Relaxed structures: P63mc ZnO(11-20) on R-3 La4Ti3O12(10-14)

2 cells of ZnO(11-20) on 1 of La4Ti3O12(10-14), with [1-100] along [1-210]; the film is strained by +3.8% and −0.9% in the plane and −1.3% along its normal. The learned potential PET-MAD placed the film on the substrate, for up to three pairs of terminations. DFT then relaxed up to 6 Å on each side of the interface, with the rest of the substrate held and the rest of the film rigid, and the same atoms of each slab alone.

The interface (20 La, 116 O, 15 Ti and 56 Zn atoms), relaxed in r2SCAN+rVV10:
207
Lattice="5.5496 0 0 0 10.8004 0 0 0 56" pbc="T T F"
O 5.124 5.248 7.284
La 5.199 3.057 7.779
O 4.414 0.734 8.312
O 5.278 8.518 8.431
Ti 5.392 6.598 8.47
O 1.58 10.659 8.605
La 2.609 8.466 9.136
O 1.194 3.181 9.311
O 1.391 6.423 9.34
Ti 5.471 10.429 9.31
O 4.096 3.354 9.727
O 4.173 6.457 9.777
La 2.748 1.23 10.163
O 3.855 9.797 10.545
O 0.038 1.12 10.611
Ti 0.077 3.112 10.886
O 1.105 9.56 10.993
La 2.774 5.04 11.119
O 0.352 4.849 11.518
O 2.547 7.534 11.504
La 0.008 7.34 11.706
O 1.744 2.701 11.893
Ti 2.744 9.196 12.234
O 4.412 2.777 12.396
O 2.99 0.451 12.694
La 5.545 0.202 12.831
O 4.01 6.045 13.203
O 4.377 8.87 13.155
Ti 2.775 2.246 13.434
O 1.173 6.421 13.713
O 1.539 9.247 13.666
La 0 4.16 14.014
O 2.454 4.064 14.082
O 1.229 1.687 14.496
Ti 2.775 6.063 14.601
O 4.001 2.016 14.942
La 0 7.913 15.228
O 5.183 10.452 15.301
O 3.141 7.691 15.436
La 2.775 10.23 15.51
O 4.324 5.327 15.795
Ti 0 1.28 16.136
O 1.546 5.656 16.242
La 2.775 3.184 16.723
O 0.32 3.279 16.655
O 1.602 0.922 17.024
O 1.236 8.897 17.071
Ti 0 5.097 17.303
O 4.314 1.298 17.535
O 3.948 9.273 17.582
La 2.775 7.011 17.883
O 5.229 6.916 17.951
O 4.004 4.538 18.364
Ti 0 8.914 18.47
O 1.226 4.868 18.811
La 2.775 10.764 19.096
O 2.409 2.503 19.17
O 0.366 10.543 19.305
La 0 2.282 19.378
O 1.549 8.179 19.664
Ti 2.775 4.132 20.005
O 4.321 8.508 20.11
O 3.095 6.13 20.524
La 0 6.035 20.592
O 4.01 0.948 20.94
O 4.377 3.773 20.893
Ti 2.775 7.949 21.172
O 1.228 1.359 21.37
O 1.567 4.192 21.451
La 5.507 9.917 21.758
O 2.437 9.778 21.887
O 1.306 7.262 22.265
Ti 2.744 1.014 22.368
O 4.051 7.714 22.539
La 0.044 2.837 22.904
O 5.123 5.269 23.149
O 3.179 2.647 23.239
La 2.718 5.198 23.534
O 4.062 0.277 23.831
Ti 5.499 7.008 23.788
O 1.294 0.73 23.863
O 0.225 9.03 24.051
La 2.698 8.877 24.315
O 1.261 3.631 24.939
O 1.363 6.809 24.883
O 4.052 6.925 24.996
Ti 0.044 10.595 25.181
La 2.859 1.632 25.589
O 1.576 10.138 26.061
O 5.518 1.486 26.234
O 3.983 3.724 26.226
O 4.241 9.64 26.258
Ti 0.271 3.783 26.452
La 4.944 7.454 27.01
O 0.581 5.442 27.067
Zn 2.745 9.672 27.665
O 2.822 0.769 28.017
Zn 0.885 1.164 27.984
O 1.305 3.16 27.997
Zn 3.173 3.972 28.009
O 3.482 5.886 28.228
O 1.413 8.339 28.185
Zn 1.706 6.415 28.413
Zn 3.906 1.188 29.549
O 4.151 8.514 29.498
O 0.208 0.421 29.627
O 4.086 3.183 29.583
Zn 0.421 9.241 29.647
Zn 0.383 3.874 29.656
O 0.494 5.827 29.85
Zn 4.225 6.567 29.909
Zn 3.225 9.247 31.099
O 3.105 0.432 31.196
Zn 1.252 1.119 31.176
O 1.319 3.105 31.208
Zn 3.161 3.824 31.222
O 3.187 5.809 31.348
O 1.363 8.573 31.262
Zn 1.393 6.608 31.392
O 0.368 0.455 32.815
Zn 4.057 1.125 32.785
O 4.091 3.115 32.811
Zn 0.39 3.814 32.812
O 4.104 8.562 32.781
Zn 0.403 9.28 32.831
O 0.386 5.803 32.872
Zn 4.135 6.586 32.891
O 3.168 0.432 34.409
Zn 1.32 1.139 34.41
O 1.329 3.131 34.412
Zn 3.172 3.839 34.412
O 3.168 5.832 34.409
Zn 1.32 6.539 34.41
O 1.329 8.532 34.412
Zn 3.172 9.239 34.412
O 0.393 0.432 36.004
Zn 4.095 1.139 36.005
O 4.103 3.131 36.007
Zn 0.397 3.839 36.007
O 0.393 5.832 36.004
Zn 4.095 6.539 36.005
O 4.103 8.532 36.007
Zn 0.397 9.239 36.007
O 3.168 0.432 37.599
Zn 1.32 1.139 37.6
O 1.329 3.131 37.602
Zn 3.172 3.839 37.602
O 3.168 5.832 37.599
Zn 1.32 6.539 37.6
O 1.329 8.532 37.602
Zn 3.172 9.239 37.602
O 0.393 0.432 39.193
Zn 4.095 1.139 39.194
O 4.103 3.131 39.197
Zn 0.397 3.839 39.196
O 0.393 5.832 39.193
Zn 4.095 6.539 39.194
O 4.103 8.532 39.197
Zn 0.397 9.239 39.196
O 3.168 0.432 40.788
Zn 1.32 1.139 40.789
O 1.329 3.131 40.791
Zn 3.172 3.839 40.791
O 3.168 5.832 40.788
Zn 1.32 6.539 40.789
O 1.329 8.532 40.791
Zn 3.172 9.239 40.791
O 0.393 0.432 42.383
Zn 4.095 1.139 42.384
O 4.103 3.131 42.386
Zn 0.397 3.839 42.386
O 0.393 5.832 42.383
Zn 4.095 6.539 42.384
O 4.103 8.532 42.386
Zn 0.397 9.239 42.386
O 3.168 0.432 43.978
Zn 1.32 1.139 43.978
O 1.329 3.131 43.981
Zn 3.172 3.839 43.981
O 3.168 5.832 43.978
Zn 1.32 6.539 43.978
O 1.329 8.532 43.981
Zn 3.172 9.239 43.981
Zn 4.114 1.153 45.542
Zn 0.38 3.852 45.545
Zn 4.114 6.553 45.542
Zn 0.38 9.252 45.545
O 0.408 0.439 45.575
O 4.086 3.14 45.578
O 0.408 5.839 45.575
O 4.086 8.541 45.578
O 3.196 0.427 47.159
Zn 1.371 1.144 47.207
O 1.297 3.128 47.162
Zn 3.122 3.844 47.209
O 3.196 5.827 47.159
Zn 1.371 6.544 47.207
O 1.297 8.528 47.162
Zn 3.122 9.244 47.209
Zn 4.334 1.293 48.489
Zn 0.162 3.99 48.496
Zn 4.334 6.693 48.489
Zn 0.162 9.39 48.496
O 0.416 0.412 48.73
O 4.075 3.113 48.733
O 0.416 5.812 48.73
O 4.075 8.513 48.733

The strained slab of P63mc ZnO(11-20) alone (56 O and 56 Zn atoms), relaxed in r2SCAN+rVV10:
112
Lattice="5.5496 0 0 0 10.8004 0 0 0 34.56" pbc="T T F"
O 3.185 0.393 6.948
O 3.185 5.793 6.949
O 1.293 3.092 6.95
O 1.294 8.493 6.951
Zn 1.55 1.27 7.188
Zn 2.929 3.971 7.188
Zn 1.55 6.671 7.189
Zn 2.93 9.371 7.187
O 0.413 0.408 8.522
Zn 4.136 1.122 8.473
O 4.065 3.107 8.521
Zn 0.342 3.821 8.475
O 0.413 5.808 8.521
Zn 4.136 6.522 8.473
O 4.066 8.507 8.521
Zn 0.342 9.223 8.475
O 3.176 0.417 10.103
Zn 1.332 1.127 10.139
O 1.303 3.116 10.103
Zn 3.146 3.827 10.139
O 3.176 5.817 10.103
Zn 1.332 6.528 10.139
O 1.304 8.517 10.104
Zn 3.147 9.228 10.14
O 0.384 0.408 11.705
Zn 4.091 1.119 11.698
O 4.094 3.109 11.706
Zn 0.387 3.818 11.7
O 0.385 5.809 11.705
Zn 4.092 6.519 11.698
O 4.094 8.508 11.707
Zn 0.387 9.218 11.699
O 3.159 0.413 13.288
Zn 1.311 1.12 13.289
O 1.32 3.112 13.292
Zn 3.163 3.82 13.291
O 3.159 5.813 13.288
Zn 1.311 6.52 13.289
O 1.32 8.513 13.292
Zn 3.163 9.22 13.291
O 0.384 0.413 14.883
Zn 4.086 1.12 14.884
O 4.095 3.112 14.886
Zn 0.388 3.82 14.886
O 0.384 5.813 14.883
Zn 4.086 6.52 14.884
O 4.095 8.513 14.886
Zn 0.388 9.22 14.886
O 3.159 0.413 16.478
Zn 1.311 1.12 16.479
O 1.32 3.112 16.481
Zn 3.163 3.82 16.481
O 3.159 5.813 16.478
Zn 1.311 6.52 16.479
O 1.32 8.513 16.481
Zn 3.163 9.22 16.481
O 0.384 0.413 18.073
Zn 4.086 1.12 18.073
O 4.095 3.112 18.076
Zn 0.388 3.82 18.076
O 0.384 5.813 18.073
Zn 4.086 6.52 18.073
O 4.095 8.513 18.076
Zn 0.388 9.22 18.076
O 3.159 0.413 19.667
Zn 1.311 1.12 19.668
O 1.32 3.112 19.671
Zn 3.163 3.82 19.67
O 3.159 5.813 19.667
Zn 1.311 6.52 19.668
O 1.32 8.513 19.671
Zn 3.163 9.22 19.67
O 0.384 0.413 21.262
Zn 4.086 1.12 21.263
O 4.095 3.112 21.265
Zn 0.388 3.82 21.265
O 0.384 5.813 21.262
Zn 4.086 6.52 21.263
O 4.095 8.513 21.265
Zn 0.388 9.22 21.265
O 3.159 0.413 22.857
Zn 1.311 1.12 22.858
O 1.32 3.112 22.86
Zn 3.163 3.82 22.86
O 3.159 5.813 22.857
Zn 1.311 6.52 22.858
O 1.32 8.513 22.86
Zn 3.163 9.22 22.86
Zn 4.106 1.134 24.422
Zn 0.371 3.833 24.424
Zn 4.106 6.534 24.422
Zn 0.371 9.233 24.424
O 0.399 0.42 24.455
O 4.077 3.121 24.458
O 0.399 5.82 24.455
O 4.077 8.522 24.458
O 3.188 0.408 26.038
O 1.288 3.108 26.041
O 3.188 5.808 26.038
O 1.288 8.509 26.041
Zn 1.362 1.125 26.086
Zn 3.114 3.825 26.088
Zn 1.362 6.525 26.086
Zn 3.114 9.225 26.088
Zn 4.325 1.274 27.369
Zn 0.153 3.971 27.376
Zn 4.325 6.674 27.369
Zn 0.153 9.371 27.376
O 0.407 0.393 27.609
O 4.067 3.094 27.612
O 0.407 5.793 27.609
O 4.067 8.494 27.612

The interface (20 La, 116 O, 15 Ti and 56 Zn atoms), relaxed in r2SCAN+rVV10:
207
Lattice="5.5496 0 0 0 10.8004 0 0 0 56" pbc="T T F"
O 0.248 5.388 7.08
O 3.5 6.895 7.36
La 2.282 4.884 7.75
Ti 5.168 6.651 8.233
O 5.436 8.558 8.632
O 1.618 10.687 8.648
La 2.636 8.349 8.966
O 1.369 6.355 9.244
O 1.364 3.321 9.309
Ti 0.116 10.243 9.574
O 3.977 3.527 9.655
O 4.219 6.295 9.776
La 2.8 1.381 10.143
O 5.262 1.198 10.219
O 3.785 9.83 10.448
Ti 0.017 3.215 10.509
O 1.006 9.719 11.052
La 2.8 4.988 11.29
O 2.484 7.593 11.395
O 0.377 4.798 11.501
La 0.034 7.266 11.549
O 1.51 2.439 11.87
Ti 2.813 9.216 12.186
O 4.235 2.857 12.253
O 3.073 0.432 12.694
La 5.547 0.335 12.802
O 4.01 6.045 13.114
O 4.377 8.87 13.067
Ti 2.775 2.246 13.346
O 1.173 6.421 13.625
O 1.539 9.247 13.578
La 0 4.16 13.926
O 2.454 4.064 13.994
O 1.229 1.687 14.407
Ti 2.775 6.063 14.513
O 4.001 2.016 14.854
La 0 7.913 15.139
O 5.183 10.452 15.213
O 3.141 7.691 15.348
La 2.775 10.23 15.421
O 4.324 5.327 15.707
Ti 0 1.28 16.048
O 1.546 5.656 16.154
La 2.775 3.184 16.635
O 0.32 3.279 16.567
O 1.602 0.922 16.936
O 1.236 8.897 16.983
Ti 0 5.097 17.215
O 4.314 1.298 17.447
O 3.948 9.273 17.494
La 2.775 7.011 17.794
O 5.229 6.916 17.863
O 4.004 4.538 18.276
Ti 0 8.914 18.382
O 1.226 4.868 18.723
La 2.775 10.764 19.008
O 2.409 2.503 19.082
O 0.366 10.543 19.217
La 0 2.282 19.29
O 1.549 8.179 19.576
Ti 2.775 4.132 19.917
O 4.321 8.508 20.022
O 3.095 6.13 20.436
La 0 6.035 20.504
O 4.377 3.773 20.805
O 4.01 0.948 20.852
Ti 2.775 7.949 21.084
O 1.523 4.152 21.294
O 1.175 1.316 21.464
La 0.001 9.893 21.647
O 2.516 9.745 21.795
O 1.289 7.318 22.123
Ti 2.769 1.027 22.314
O 4.057 7.667 22.521
O 3.12 2.649 23.039
La 2.764 5.154 23.002
O 5.177 5.313 23.007
La 0.025 2.887 23.064
O 4.532 0.489 23.534
Ti 5.532 6.976 23.856
O 1.741 0.407 24.045
O 0.323 8.978 24.132
La 2.774 8.828 24.214
O 1.647 6.665 24.612
O 1.419 3.726 24.84
Ti 5.476 10.639 24.956
O 4.241 6.987 25.084
O 4.325 3.595 25.454
La 2.864 1.686 25.799
O 3.957 10.059 25.851
O 0.351 1.192 26.241
La 2.903 5.478 26.319
Ti 0.351 3.719 26.48
O 0.417 5.446 26.873
O 2.135 3.338 27.275
O 3.411 0.624 28.155
Zn 5.32 1.163 28.169
O 5.36 8.524 28.195
Zn 3.763 9.528 28.153
O 5.185 3.147 28.277
Zn 5.335 6.63 28.32
O 3.536 5.764 28.49
Zn 3.411 3.767 28.705
O 0.648 0.459 29.745
O 2.638 8.66 29.653
Zn 0.751 9.255 29.727
Zn 2.507 1.136 29.81
Zn 0.652 3.912 29.835
O 0.75 5.886 29.882
Zn 2.555 6.688 29.895
O 2.401 3.088 30.152
O 3.465 0.455 31.4
Zn 5.299 1.195 31.378
O 5.255 3.187 31.426
Zn 5.33 6.61 31.443
O 5.366 8.594 31.377
Zn 3.507 9.279 31.355
O 3.481 5.924 31.478
Zn 3.449 3.949 31.576
O 0.683 0.497 32.98
Zn 2.542 1.175 32.994
Zn 0.681 3.888 33.001
O 0.706 5.879 33.024
Zn 2.528 6.634 33.047
O 2.555 8.614 32.969
Zn 0.695 9.312 32.993
O 2.501 3.156 33.087
O 3.477 0.491 34.601
Zn 5.32 1.198 34.601
O 5.316 3.192 34.598
Zn 3.469 3.899 34.599
O 3.477 5.891 34.601
Zn 5.32 6.598 34.601
O 5.316 8.592 34.598
Zn 3.469 9.299 34.599
O 0.702 0.491 36.196
Zn 2.545 1.198 36.195
O 2.541 3.192 36.192
Zn 0.694 3.899 36.193
O 0.702 5.891 36.196
Zn 2.545 6.598 36.195
O 2.541 8.592 36.192
Zn 0.694 9.299 36.193
O 3.477 0.491 37.79
Zn 5.32 1.198 37.79
O 5.316 3.192 37.787
Zn 3.469 3.899 37.788
O 3.477 5.891 37.79
Zn 5.32 6.598 37.79
O 5.316 8.592 37.787
Zn 3.469 9.299 37.788
O 0.702 0.491 39.385
Zn 2.546 1.198 39.385
O 2.541 3.192 39.382
Zn 0.694 3.899 39.383
O 0.702 5.891 39.385
Zn 2.546 6.598 39.385
O 2.541 8.592 39.382
Zn 0.694 9.299 39.383
O 3.477 0.491 40.98
Zn 5.32 1.198 40.98
O 5.316 3.192 40.977
Zn 3.469 3.899 40.977
O 3.477 5.891 40.98
Zn 5.32 6.598 40.98
O 5.316 8.592 40.977
Zn 3.469 9.299 40.977
O 0.702 0.491 42.575
Zn 2.546 1.198 42.574
O 2.541 3.192 42.571
Zn 0.694 3.899 42.572
O 0.702 5.891 42.575
Zn 2.546 6.598 42.574
O 2.541 8.592 42.571
Zn 0.694 9.299 42.572
O 3.477 0.491 44.169
Zn 5.32 1.198 44.169
O 5.316 3.192 44.166
Zn 3.469 3.899 44.167
O 3.477 5.891 44.169
Zn 5.32 6.598 44.169
O 5.316 8.592 44.166
Zn 3.469 9.299 44.167
Zn 2.528 1.212 45.733
Zn 0.713 3.913 45.731
Zn 2.528 6.612 45.733
Zn 0.713 9.313 45.731
O 0.685 0.5 45.767
O 2.556 3.199 45.764
O 0.685 5.9 45.767
O 2.556 8.599 45.764
O 5.345 3.187 47.348
O 5.345 8.587 47.348
O 3.445 0.487 47.351
Zn 5.271 1.203 47.397
Zn 3.519 3.904 47.395
O 3.445 5.887 47.351
Zn 5.271 6.603 47.397
Zn 3.519 9.304 47.395
Zn 2.31 1.349 48.685
Zn 0.932 4.052 48.678
Zn 2.31 6.749 48.685
Zn 0.932 9.453 48.678
O 0.674 0.472 48.921
O 2.564 3.171 48.918
O 0.674 5.873 48.921
O 2.564 8.572 48.918
